Relaxed crystal structures

MoO2 (P63/mmc), relaxed in HSE06+D3:
{"group": "P6_3/mmc", "cell": {"a": 2.778, "c": 9.736}, "sites": [["Mo", "2c", "1/3", "2/3", 0.25], ["O", "4f", "1/3", "2/3", 0.6265]]}

WO2 (P63/mmc), relaxed in HSE06+D3:
{"group": "P6_3/mmc", "cell": {"a": 2.794, "c": 9.777}, "sites": [["W", "2c", "1/3", "2/3", 0.25], ["O", "4f", "1/3", "2/3", 0.6258]]}

GeO2 (P63/mmc), relaxed in HSE06+D3:
{"group": "P6_3/mmc", "cell": {"a": 2.754, "c": 9.725}, "sites": [["Ge", "2c", "1/3", "2/3", 0.25], ["O", "4f", "1/3", "2/3", 0.6344]]}

ThO2 (P63/mmc), relaxed in HSE06+D3:
{"group": "P6_3/mmc", "cell": {"a": 3.721, "c": 7.102}, "sites": [["Th", "2c", "1/3", "2/3", 0.25], ["O", "4f", "1/3", "2/3", 0.5899]]}

ThS2 (P63/mmc), relaxed in HSE06+D3:
{"group": "P6_3/mmc", "cell": {"a": 3.969, "c": 11.622}, "sites": [["Th", "2c", "1/3", "2/3", 0.25], ["S", "4f", "1/3", "2/3", 0.6123]]}

HfO2 (P63/mmc), relaxed in HSE06+D3:
{"group": "P6_3/mmc", "cell": {"a": 3.104, "c": 8.974}, "sites": [["Hf", "2c", "1/3", "2/3", 0.25], ["O", "4f", "1/3", "2/3", 0.6235]]}
